Relaxed crystal structures

RaRhCuH6 (P-6m2), relaxed in r2SCAN:
{"group": "P-6m2", "cell": {"a": 4.895, "c": 5.026}, "sites": [["Ra", "1a", 0, 0, 0], ["Rh", "1d", "1/3", "2/3", 0.5], ["Cu", "1f", "2/3", "1/3", 0.5], ["H", "6n", 0.4913, 0.5087, 0.2981]]}

RaRhCuH6 (R3m), relaxed in r2SCAN:
{"group": "R3m", "cell": {"a": 5.264, "c": 13.217}, "sites": [["Ra", "3a", 0, 0, 0.5], ["Rh", "3a", 0, 0, -0.0101], ["Cu", "3a", 0, 0, 0.7429], ["H", "9b", 0.8455, 0.1545, 0.0693], ["H", "9b", 0.1439, 0.8561, 0.921]]}

RaRhCuH6 (P312), relaxed in r2SCAN:
{"group": "P312", "cell": {"a": 4.86, "c": 5.293}, "sites": [["Ra", "1a", 0, 0, 0], ["Rh", "1d", "1/3", "2/3", 0.5], ["Cu", "1f", "2/3", "1/3", 0.5], ["H", "6l", 0.5851, 0.6039, 0.3259]]}

RaRhCuH6 (I4/mcm), relaxed in r2SCAN:
{"group": "I4/mcm", "cell": {"a": 7.165, "c": 10.097}, "sites": [["Ra", "4c", 0, 0, 0], ["Rh", "4d", 0, 0.5, 0], ["Cu", "4b", 0, 0.5, 0.25], ["H", "8h", 0.1614, 0.6614, 0], ["H", "16l", 0.1146, 0.6146, 0.3783]]}

RaRhCuH6 (P21/c), relaxed in r2SCAN:
{"group": "P2_1/c", "cell": {"a": 5.258, "b": 8.886, "c": 8.581, "beta": 90.05}, "sites": [["Ra", "4e", 0.3001, 0.721, -0.0011], ["Cu", "4e", 0.2105, 0.0754, 0.1841], ["Rh", "4e", 0.2209, 0.0841, 0.7756], ["H", "4e", 0.2336, 0.0959, 0.9778], ["H", "4e", 0.2066, 0.0794, 0.5858], ["H", "4e", 0.5312, 0.0261, 0.7658], ["H", "4e", 0.1168, 0.9087, 0.7819], ["H", "4e", 0.3237, 0.2668, 0.7626], ["H", "4e", 0.9153, 0.1147, 0.7779]]}

RaRhCuH6 (P213), relaxed in r2SCAN:
{"group": "P2_13", "cell": {"a": 7.537}, "sites": [["Ra", "4a", 0.1676, 0.1676, 0.1676], ["Rh", "4a", 0.4269, 0.4269, 0.4269], ["Cu", "4a", 0.8867, 0.8867, 0.8867], ["H", "12b", 0.6389, 0.3892, 0.4461], ["H", "12b", 0.2005, 0.452, 0.4134]]}

RaRhCuH6 (P212121), relaxed in r2SCAN:
{"group": "P2_12_12_1", "cell": {"a": 5.179, "b": 8.983, "c": 8.649}, "sites": [["Ra", "4a", 0.2678, 0.9663, 0.9982], ["Cu", "4a", 0.7841, 0.1755, 0.8187], ["Rh", "4a", 0.2311, 0.3365, 0.7779], ["H", "4a", 0.2519, 0.3497, 0.9784], ["H", "4a", 0.222, 0.3312, 0.5894], ["H", "4a", 0.5469, 0.2882, 0.7627], ["H", "4a", 0.1229, 0.1632, 0.7876], ["H", "4a", 0.3264, 0.5199, 0.7675], ["H", "4a", 0.9209, 0.3618, 0.7784]]}

RaRhCuH6 (Pmmn), relaxed in r2SCAN:
{"group": "Pmmn", "origin": 2, "cell": {"a": 5.255, "b": 5.311, "c": 7.558}, "sites": [["Ra", "2a", 0.25, 0.25, 0.2047], ["Rh", "2a", 0.25, 0.25, 0.714], ["Cu", "2b", 0.25, 0.75, 0.4532], ["H", "4e", 0.25, 0.0223, 0.5575], ["H", "4e", 0.25, 0.0255, 0.8631], ["H", "4f", 0.565, 0.25, 0.7321]]}

RaRhCuH6 (Pbcm), relaxed in r2SCAN:
{"group": "Pbcm", "cell": {"a": 5.215, "b": 8.616, "c": 9.219}, "sites": [["Ra", "4c", 0.2052, 0.25, 0], ["Rh", "4d", 0.2749, 0.5828, 0.25], ["Cu", "4d", 0.3024, 0.918, 0.25], ["H", "4d", 0.0365, 0.0257, 0.25], ["H", "4d", 0.136, 0.7611, 0.25], ["H", "4d", 0.3705, 0.4003, 0.25], ["H", "4d", 0.416, 0.1155, 0.25], ["H", "8e", 0.2761, 0.5841, 0.0689]]}

RaRhCuH6 (Cmcm), relaxed in r2SCAN:
{"group": "Cmcm", "cell": {"a": 5.217, "b": 8.949, "c": 9.12}, "sites": [["Ra", "4a", 0, 0, 0], ["Rh", "4c", 0, 0.3405, 0.25], ["Cu", "4c", 0, 0.6339, 0.25], ["H", "8f", 0, 0.3392, 0.0667], ["H", "8g", 0.2096, 0.475, 0.25], ["H", "8g", 0.2164, 0.2011, 0.25]]}

RaRhCuH6 (P1), relaxed in r2SCAN:
{"group": "P1", "cell": {"a": 4.83, "b": 5.015, "c": 5.202, "alpha": 87.58, "beta": 115.9, "gamma": 92.4}, "sites": [["Ra", "1a", 0.47, 0.5, 0.51], ["Rh", "1a", 1.049, 0.0195, 0.9378], ["Cu", "1a", 0.6058, 0.9702, 0.0601], ["H", "1a", 0.1639, 0.2788, 0.81], ["H", "1a", 0.3872, 0.0193, 0.2409], ["H", "1a", 0.8788, 0.2243, 0.0722], ["H", "1a", 0.8934, 0.7637, 0.0725], ["H", "1a", 0.7515, 0.0095, 0.6323], ["H", "1a", 0.2299, 0.8176, 0.8164]]}

RaRhCuH6 (P63/m), relaxed in r2SCAN:
{"group": "P6_3/m", "cell": {"a": 8.77, "c": 9.354}, "sites": [["Ra", "2b", 0, 0, 0], ["Ra", "4f", "1/3", "2/3", 0.0116], ["Rh", "6h", 0.3523, 0.0099, 0.25], ["Cu", "6h", 0.6647, 0.0324, 0.25], ["H", "6h", 0.2426, 0.122, 0.25], ["H", "6h", 0.1462, 0.8353, 0.25], ["H", "6h", 0.5632, 0.1627, 0.25], ["H", "6h", 0.4418, 0.8832, 0.25], ["H", "12i", 0.3459, 0.0073, 0.0717]]}

RaRhCuH6 (P63/m), relaxed in r2SCAN:
{"group": "P6_3/m", "cell": {"a": 8.794, "c": 9.25}, "sites": [["Ra", "2b", 0, 0, 0], ["Ra", "4f", "1/3", "2/3", 0.9802], ["Rh", "6h", 0.023, 0.3417, 0.25], ["Cu", "6h", 0.3278, 0.3579, 0.25], ["H", "6h", 0.9209, 0.4608, 0.25], ["H", "6h", 0.8116, 0.1752, 0.25], ["H", "6h", 0.2339, 0.4923, 0.25], ["H", "6h", 0.1047, 0.2088, 0.25], ["H", "12i", 0.0177, 0.3401, 0.0696]]}

RaRhCuH6 (P63/m), relaxed in r2SCAN+rVV10:
{"group": "P6_3/m", "cell": {"a": 8.765, "c": 9.112}, "sites": [["Ra", "2b", 0, 0, 0], ["Ra", "4f", "1/3", "2/3", 0.9797], ["Rh", "6h", 0.0226, 0.3418, 0.25], ["Cu", "6h", 0.3281, 0.3584, 0.25], ["H", "6h", 0.9197, 0.4603, 0.25], ["H", "6h", 0.811, 0.1752, 0.25], ["H", "6h", 0.2342, 0.4933, 0.25], ["H", "6h", 0.1051, 0.2089, 0.25], ["H", "12i", 0.0169, 0.34, 0.0667]]}

RaRhCuH6 (P21/c), relaxed in r2SCAN+rVV10:
{"group": "P2_1/c", "cell": {"a": 5.24, "b": 8.823, "c": 8.515, "beta": 90.03}, "sites": [["Ra", "4e", 0.2997, 0.7212, 0.9983], ["Cu", "4e", 0.2106, 0.0763, 0.1856], ["Rh", "4e", 0.221, 0.0842, 0.7747], ["H", "4e", 0.2343, 0.0947, 0.9782], ["H", "4e", 0.2057, 0.0809, 0.583], ["H", "4e", 0.5314, 0.0257, 0.7632], ["H", "4e", 0.1165, 0.9076, 0.7795], ["H", "4e", 0.3282, 0.2669, 0.7641], ["H", "4e", 0.9144, 0.1147, 0.7781]]}

RaRhCuH6 (C2/m), relaxed in r2SCAN:
{"group": "C2/m", "cell": {"a": 16.58, "b": 5.242, "c": 5.234, "beta": 90.98}, "sites": [["Ra", "4i", 0.3479, 0, 0.2632], ["Rh", "4i", 0.1307, 0, 0.2579], ["Cu", "2a", 0, 0, 0], ["Cu", "2c", 0, 0, 0.5], ["H", "4i", 0.0972, 0, 0.9445], ["H", "4i", 0.1772, 0, 0.5321], ["H", "8j", 0.0621, 0.226, 0.3427], ["H", "8j", 0.1954, 0.2207, 0.1843]]}

RaRhCuH6 (C2/m), relaxed in r2SCAN+rVV10:
{"group": "C2/m", "cell": {"a": 16.405, "b": 5.187, "c": 5.203, "beta": 90.83}, "sites": [["Ra", "4i", 0.3497, 0, 0.2625], ["Rh", "4i", 0.1314, 0, 0.2557], ["Cu", "2a", 0, 0, 0], ["Cu", "2c", 0, 0, 0.5], ["H", "4i", 0.0985, 0, 0.9401], ["H", "4i", 0.1775, 0, 0.5328], ["H", "8j", 0.0614, 0.2295, 0.3359], ["H", "8j", 0.197, 0.2234, 0.1855]]}
